Relaxed structures from a DFT study of the In vacancy at the perfect screw dislocation in InP (F-43m)

They can include metastable forms and reference structures, such as a clean host or a free molecule. Learned potentials proposed many of the starting structures, and made any amorphous part.

The defect in the perfect supercell (In287P288, charge +1), relaxed in r2SCAN:
575
Lattice="21.7031 -20.4618 0 21.7031 20.4618 0 0 0 16.707" pbc="T T T"
P 12.057 -0.845 0
P 19.285 -0.842 0.002
In 14.466 0.013 0.002
In 21.698 0.003 -0.001
P 7.247 2.575 -0.001
P 14.466 2.575 0.007
P 21.7 2.562 0.009
In 9.658 3.443 0.001
In 16.871 3.439 0.009
In 24.112 3.41 0.001
P 9.675 6.012 0.005
P 16.87 6.006 0.024
P 24.114 5.968 0.01
In 19.292 6.822 0.022
In 26.527 6.817 0.001
In 12.086 6.894 0.015
P 19.29 9.383 0.029
P 26.527 9.376 0.006
P 12.131 9.473 0.026
In 21.705 10.224 0.016
In 28.942 10.224 0
P 21.692 12.786 0.009
P 28.937 12.783 0
In 24.114 13.642 0.002
In 17.124 13.683 0.083
In 14.428 10.687 0.266
In 35.226 -7.204 1.821
P 32.67 -7.691 2.029
In 27.785 -6.826 2.046
P 35.032 -4.539 1.975
In 32.578 -0.069 2.041
In 20.494 -17.058 2.084
P 20.499 -14.5 2.083
P 27.732 -14.495 2.087
In 15.675 -13.652 2.082
In 22.911 -13.641 2.084
P 15.676 -11.093 2.084
P 22.917 -11.082 2.082
P 30.135 -11.09 2.09
In 18.087 -10.233 2.084
In 25.331 -10.228 2.08
In 32.533 -10.238 2.086
P 10.851 -7.678 2.087
P 18.089 -7.674 2.084
P 25.361 -7.67 2.065
In 13.263 -6.822 2.086
In 20.5 -6.817 2.082
P 6.028 -4.265 2.086
P 13.261 -4.262 2.086
P 20.492 -4.257 2.085
P 27.738 -4.27 2.061
In 37.338 -3.452 2.097
In 8.441 -3.409 2.086
In 15.671 -3.405 2.087
In 22.904 -3.408 2.079
In 30.145 -3.421 2.054
P 1.201 -0.855 2.082
P 30.149 -0.867 2.059
P 37.371 -0.896 2.072
P 8.439 -0.849 2.086
P 15.67 -0.845 2.09
P 22.903 -0.849 2.087
In 3.616 -0.001 2.084
In 10.85 0.008 2.087
In 18.079 0.015 2.091
In 25.314 0.001 2.079
In 39.779 -0.019 2.087
P 32.567 2.499 2.062
P 39.785 2.538 2.081
P 3.615 2.556 2.084
P 10.85 2.569 2.089
P 18.076 2.577 2.098
P 25.317 2.558 2.089
In 6.028 3.41 2.087
In 13.258 3.427 2.094
In 20.493 3.413 2.098
In 27.729 3.408 2.08
In 34.966 3.387 2.074
P 34.968 5.946 2.079
P 13.26 5.988 2.099
P 20.494 5.973 2.111
P 27.731 5.965 2.089
In 8.44 6.817 2.093
In 15.664 6.844 2.114
In 22.908 6.818 2.1
In 30.147 6.809 2.083
P 15.667 9.401 2.144
P 22.908 9.378 2.105
P 30.145 9.368 2.088
In 18.085 10.176 2.137
In 25.323 10.229 2.095
In 32.557 10.225 2.086
P 25.315 12.787 2.092
In 20.53 13.64 2.115
In 27.732 13.638 2.088
P 20.488 16.193 2.085
In 22.908 17.051 2.084
P 18.107 12.746 2.183
P 28.982 -7.677 4.139
In 31.408 -6.838 4.105
P 31.369 -4.286 4.123
In 33.811 -3.538 4.052
P 33.786 -0.954 4.114
In 28.938 -0.006 4.147
In 31.359 3.381 4.148
P 21.703 -17.906 4.172
In 24.115 -17.052 4.173
P 16.882 -14.504 4.17
P 24.115 -14.494 4.173
In 19.293 -13.644 4.171
In 26.527 -13.642 4.175
P 12.06 -11.094 4.173
P 19.296 -11.085 4.171
P 26.527 -11.084 4.173
In 14.471 -10.235 4.172
In 21.707 -10.228 4.17
In 28.936 -10.233 4.175
P 14.47 -7.676 4.174
P 21.716 -7.669 4.166
In 9.644 -6.825 4.176
In 16.882 -6.819 4.173
In 24.133 -6.821 4.152
P 9.643 -4.266 4.175
P 16.877 -4.259 4.175
P 24.115 -4.263 4.163
P 38.589 -4.276 4.169
In 4.823 -3.412 4.174
In 12.055 -3.409 4.175
In 19.286 -3.4 4.174
In 26.526 -3.414 4.15
P 4.82 -0.855 4.173
P 26.526 -0.856 4.16
P 40.996 -0.859 4.172
P 12.053 -0.849 4.176
P 19.282 -0.839 4.182
In 0.002 0 4.173
In 7.233 -0.001 4.175
In 14.464 0.007 4.178
In 21.696 0.005 4.177
In 36.168 -0.023 4.156
P 28.939 2.55 4.162
P 36.173 2.534 4.162
P 7.232 2.557 4.176
P 14.463 2.568 4.181
P 21.696 2.564 4.188
In 9.644 3.41 4.18
In 16.873 3.423 4.192
In 24.109 3.411 4.179
In 38.582 3.4 4.168
P 31.355 5.943 4.165
P 9.646 5.968 4.182
P 16.871 5.984 4.206
P 24.11 5.97 4.19
In 12.054 6.829 4.191
In 19.289 6.812 4.207
In 26.524 6.819 4.179
In 33.763 6.809 4.167
P 12.069 9.383 4.175
P 19.3 9.371 4.226
P 26.523 9.377 4.185
In 21.71 10.221 4.201
In 28.939 10.223 4.178
P 14.481 12.753 4.182
P 21.707 12.781 4.207
P 28.932 12.782 4.18
In 16.861 13.633 4.248
In 24.121 13.64 4.187
P 24.11 16.197 4.174
In 19.292 17.05 4.179
In 14.5 10.205 4.263
P 25.333 -7.673 6.244
P 32.56 -7.685 6.225
In 27.745 -6.823 6.221
In 34.965 -6.835 6.248
P 27.739 -4.267 6.232
P 34.977 -4.284 6.206
In 30.151 -3.418 6.209
In 37.38 -3.412 6.248
P 30.149 -0.864 6.229
P 37.381 -0.859 6.248
In 32.57 -0.042 6.196
P 32.566 2.521 6.232
In 34.969 3.399 6.247
In 20.499 -17.05 6.26
P 20.499 -14.494 6.261
P 27.729 -14.496 6.264
In 15.678 -13.645 6.258
In 22.91 -13.64 6.262
P 15.679 -11.087 6.261
P 22.91 -11.082 6.261
P 30.144 -11.088 6.262
In 18.091 -10.229 6.261
In 25.32 -10.231 6.259
P 10.851 -7.68 6.264
P 18.094 -7.671 6.26
In 13.264 -6.822 6.263
In 20.507 -6.815 6.257
P 6.024 -4.268 6.264
P 13.26 -4.263 6.264
P 20.493 -4.255 6.262
In 8.438 -3.414 6.264
In 15.671 -3.405 6.264
In 22.906 -3.409 6.252
P 1.206 -0.854 6.261
P 8.436 -0.856 6.264
P 22.906 -0.85 6.262
P 15.668 -0.845 6.268
In 3.619 -0.001 6.263
In 10.848 -0.002 6.266
In 18.078 0.015 6.274
In 25.318 -0.001 6.251
In 39.79 0.001 6.257
P 3.616 2.556 6.262
P 10.847 2.556 6.269
P 18.073 2.578 6.289
P 25.319 2.557 6.263
P 39.791 2.555 6.258
In 6.027 3.408 6.264
In 13.257 3.41 6.273
In 20.49 3.413 6.281
In 27.732 3.407 6.251
P 13.259 5.968 6.278
P 20.49 5.972 6.298
P 27.733 5.964 6.264
P 34.971 5.957 6.255
In 8.436 6.817 6.266
In 15.672 6.809 6.31
In 22.904 6.819 6.282
In 30.15 6.803 6.256
P 22.905 9.379 6.295
P 30.146 9.364 6.264
In 10.853 10.218 6.255
In 18.085 10.221 6.311
In 25.32 10.228 6.277
In 32.557 10.223 6.262
P 18.092 12.78 6.313
P 25.309 12.786 6.282
In 20.498 13.642 6.292
In 27.727 13.635 6.271
P 20.499 16.197 6.264
In 22.912 17.053 6.264
P 15.68 9.363 6.354
P 21.704 -17.904 8.349
P 16.885 -14.494 8.348
P 26.525 -11.085 8.349
In 14.473 -10.234 8.35
In 28.934 -10.234 8.343
P 21.715 -7.669 8.347
P 28.927 -7.676 8.324
In 16.885 -6.817 8.35
In 24.13 -6.82 8.34
In 31.326 -6.818 8.284
P 24.114 -4.263 8.339
P 31.343 -4.263 8.306
P 38.586 -4.265 8.336
In 26.523 -3.413 8.32
In 33.746 -3.398 8.264
P 26.529 -0.855 8.335
P 33.762 -0.851 8.311
P 40.997 -0.852 8.345
In 0.003 0.002 8.349
In 28.94 -0.001 8.318
In 36.172 0.003 8.329
P 28.942 2.554 8.336
P 36.176 2.556 8.34
In 31.361 3.383 8.328
In 38.587 3.412 8.345
P 31.358 5.944 8.343
In 33.766 6.809 8.346
In 19.293 17.057 8.346
In 24.116 -17.051 8.351
P 24.114 -14.494 8.351
In 19.296 -13.638 8.35
In 26.525 -13.642 8.352
P 12.062 -11.093 8.35
P 19.297 -11.081 8.351
In 21.709 -10.227 8.351
P 14.473 -7.675 8.351
In 9.646 -6.826 8.353
P 9.643 -4.266 8.353
P 16.878 -4.257 8.353
In 4.823 -3.414 8.353
In 12.055 -3.41 8.353
In 19.288 -3.398 8.353
P 4.82 -0.856 8.352
P 12.054 -0.85 8.356
P 19.283 -0.836 8.364
In 7.233 -0.002 8.353
In 14.464 0.007 8.358
In 21.699 0.003 8.354
P 7.231 2.556 8.354
P 14.463 2.567 8.365
P 21.698 2.562 8.367
In 9.642 3.409 8.356
In 16.87 3.431 8.386
In 24.112 3.409 8.355
P 9.642 5.967 8.356
P 16.863 5.995 8.419
P 24.112 5.968 8.368
In 12.052 6.818 8.363
In 19.282 6.825 8.388
In 26.527 6.815 8.356
P 12.052 9.377 8.355
P 19.28 9.386 8.407
P 26.525 9.374 8.364
In 14.455 10.235 8.418
In 21.695 10.231 8.383
In 28.941 10.219 8.355
P 14.458 12.792 8.37
P 21.677 12.79 8.393
P 28.935 12.779 8.357
In 16.867 13.643 8.383
In 24.098 13.639 8.371
P 24.111 16.196 8.354
In 20.501 -17.048 10.437
P 20.502 -14.492 10.439
P 27.73 -14.493 10.441
In 15.678 -13.646 10.438
In 22.914 -13.638 10.441
P 15.678 -11.088 10.439
P 22.917 -11.08 10.441
P 30.138 -11.083 10.436
In 10.857 -10.238 10.439
In 18.089 -10.23 10.44
In 25.33 -10.229 10.441
In 32.542 -10.232 10.429
P 10.854 -7.679 10.441
P 18.092 -7.671 10.439
P 25.335 -7.671 10.435
P 32.524 -7.674 10.374
In 13.266 -6.821 10.44
In 20.505 -6.817 10.436
In 27.746 -6.819 10.425
In 34.897 -6.773 10.398
P 6.027 -4.267 10.442
P 13.262 -4.261 10.442
P 20.497 -4.257 10.438
P 27.719 -4.263 10.414
P 34.957 -4.235 10.356
In 8.44 -3.411 10.442
In 15.673 -3.403 10.442
In 22.909 -3.41 10.431
In 30.115 -3.395 10.377
In 37.37 -3.392 10.398
P 1.202 -0.855 10.439
P 8.439 -0.851 10.443
P 22.909 -0.852 10.438
P 15.67 -0.842 10.448
P 30.139 -0.845 10.412
P 37.378 -0.845 10.421
In 3.616 -0.001 10.44
In 10.85 0.006 10.445
In 25.321 -0.003 10.427
In 32.557 -0.017 10.412
In 39.792 0.005 10.428
P 32.562 2.539 10.428
P 3.615 2.557 10.441
P 10.85 2.567 10.448
P 25.323 2.555 10.439
P 39.792 2.559 10.435
In 6.028 3.41 10.442
In 27.736 3.404 10.43
In 34.97 3.399 10.433
P 27.736 5.961 10.441
P 34.971 5.956 10.437
In 8.437 6.82 10.441
In 30.153 6.802 10.435
P 30.149 9.363 10.441
In 27.73 13.636 10.445
P 20.49 16.197 10.438
In 22.907 17.05 10.44
In 18.077 0.024 10.456
P 18.071 2.589 10.48
In 13.259 3.424 10.452
In 20.491 3.416 10.457
P 13.258 5.986 10.458
P 20.488 5.976 10.474
In 22.904 6.819 10.458
In 15.654 6.875 10.507
P 22.9 9.379 10.469
In 18.062 10.238 10.489
In 25.317 10.226 10.454
P 18.01 12.798 10.514
P 25.312 12.785 10.453
In 20.447 13.643 10.475
P 15.63 9.455 10.557
In 33.717 -3.435 12.426
P 21.704 -17.904 12.527
In 24.118 -17.047 12.53
P 16.882 -14.504 12.527
P 24.123 -14.489 12.53
In 19.293 -13.644 12.528
In 26.535 -13.634 12.533
P 12.061 -11.093 12.528
P 19.295 -11.086 12.528
P 26.545 -11.075 12.531
In 14.472 -10.234 12.528
In 21.706 -10.23 12.528
In 28.957 -10.221 12.531
P 14.472 -7.675 12.528
P 21.711 -7.671 12.527
P 28.972 -7.664 12.521
In 9.648 -6.823 12.529
In 16.884 -6.818 12.527
In 24.125 -6.82 12.524
In 31.367 -6.777 12.451
P 9.647 -4.263 12.53
P 16.879 -4.259 12.529
P 24.113 -4.263 12.521
P 31.309 -4.237 12.474
P 38.576 -4.247 12.492
In 4.824 -3.411 12.53
In 12.058 -3.404 12.53
In 19.289 -3.403 12.527
In 26.521 -3.409 12.51
P 4.822 -0.852 12.529
P 26.525 -0.853 12.518
P 33.763 -0.886 12.509
P 40.989 -0.853 12.521
P 12.058 -0.843 12.533
P 19.288 -0.843 12.535
In 0 0.003 12.526
In 7.235 0.005 12.531
In 14.467 0.018 12.536
In 21.702 0.002 12.528
In 28.934 -0.001 12.508
In 36.169 -0.02 12.515
P 36.173 2.536 12.524
P 7.236 2.565 12.531
P 14.464 2.581 12.544
P 21.703 2.561 12.539
P 28.939 2.553 12.521
In 9.646 3.423 12.535
In 24.116 3.408 12.53
In 31.356 3.389 12.521
In 38.582 3.4 12.525
P 31.356 5.949 12.527
P 9.646 5.985 12.534
P 24.117 5.966 12.54
In 12.053 6.837 12.542
In 26.53 6.815 12.531
In 33.765 6.81 12.526
P 12.05 9.402 12.527
P 26.529 9.373 12.536
In 28.944 10.221 12.53
P 21.681 12.785 12.545
P 28.938 12.781 12.531
In 24.104 13.64 12.539
P 24.11 16.197 12.53
In 19.297 17.059 12.519
In 16.862 3.471 12.567
P 16.843 6.049 12.613
In 19.277 6.83 12.561
P 19.267 9.391 12.578
In 21.689 10.225 12.559
In 16.776 13.683 12.587
In 14.424 10.312 12.67
P 14.249 12.948 12.654
P 32.795 -7.518 14.491
P 34.946 -6.787 14.549
P 34.895 -4.522 14.469
In 20.484 -17.069 14.614
P 20.494 -14.508 14.615
P 27.763 -14.463 14.62
In 15.675 -13.65 14.615
In 22.907 -13.646 14.616
P 15.677 -11.091 14.616
P 22.913 -11.086 14.616
P 30.217 -11.01 14.618
In 10.855 -10.237 14.617
In 18.088 -10.233 14.616
In 25.325 -10.231 14.615
P 10.853 -7.678 14.617
P 18.09 -7.674 14.616
P 25.341 -7.672 14.611
In 13.265 -6.82 14.616
In 20.501 -6.818 14.615
In 27.753 -6.818 14.606
P 6.029 -4.264 14.617
P 13.263 -4.261 14.617
P 20.494 -4.259 14.616
P 27.727 -4.263 14.6
In 37.325 -3.513 14.57
In 8.443 -3.406 14.617
In 15.673 -3.403 14.617
In 22.906 -3.409 14.611
In 30.13 -3.406 14.588
P 1.206 -0.85 14.614
P 22.906 -0.851 14.617
P 30.139 -0.856 14.598
P 37.336 -0.943 14.604
P 8.443 -0.846 14.618
P 15.672 -0.843 14.621
In 3.622 0.009 14.617
In 10.854 0.015 14.62
In 18.08 0.017 14.621
In 25.317 0 14.608
In 32.56 -0.04 14.604
In 39.755 -0.045 14.606
P 32.562 2.52 14.61
P 39.774 2.519 14.612
P 3.628 2.569 14.617
P 10.857 2.579 14.623
P 18.079 2.58 14.632
P 25.32 2.557 14.618
In 6.042 3.434 14.62
In 13.266 3.443 14.631
In 20.496 3.415 14.628
In 27.732 3.406 14.611
In 34.967 3.392 14.611
P 13.262 6.012 14.636
P 20.496 5.974 14.638
P 27.734 5.963 14.619
P 34.969 5.95 14.614
In 22.91 6.817 14.629
In 30.149 6.808 14.615
In 8.475 6.873 14.626
P 22.909 9.377 14.636
P 30.148 9.367 14.619
In 25.324 10.227 14.624
In 10.947 10.302 14.635
P 18.039 12.779 14.629
P 25.316 12.786 14.622
In 20.492 13.647 14.63
In 27.733 13.639 14.618
P 20.489 16.199 14.612
In 22.913 17.055 14.617
In 15.632 6.965 14.706
In 18.041 10.21 14.666
P 15.573 9.577 14.829
P 21.699 -17.912 16.702
In 24.114 -17.051 16.703
P 16.88 -14.512 16.701
P 24.121 -14.492 16.703
In 19.29 -13.649 16.703
In 26.534 -13.635 16.704
P 12.06 -11.094 16.705
P 19.294 -11.089 16.703
P 26.545 -11.075 16.699
In 14.47 -10.235 16.704
In 21.705 -10.231 16.703
In 28.957 -10.222 16.7
P 14.47 -7.676 16.705
P 21.712 -7.672 16.702
P 29.034 -7.665 16.658
In 9.647 -6.822 16.705
In 16.881 -6.819 16.704
In 24.125 -6.821 16.698
In 31.466 -6.813 16.67
P 9.646 -4.263 16.705
P 16.877 -4.259 16.705
P 24.112 -4.263 16.698
P 31.352 -4.271 16.664
P 38.541 -4.283 16.695
In 33.797 -3.559 16.67
In 4.827 -3.407 16.705
In 12.057 -3.406 16.705
In 19.287 -3.402 16.704
In 26.521 -3.409 16.69
P 33.785 -0.977 16.656
P 26.522 -0.853 16.697
P 40.977 -0.868 16.699
P 4.827 -0.848 16.704
In 7.24 0.013 16.705
In 28.932 -0.004 16.69
In 36.163 -0.04 16.693
P 36.17 2.519 16.694
P 28.937 2.552 16.699
In 31.355 3.387 16.696
In 38.578 3.39 16.699
P 31.354 5.947 16.703
In 33.763 6.809 16.702
P 24.113 16.199 16.705
In 19.292 17.044 16.699
In 21.696 20.455 16.701
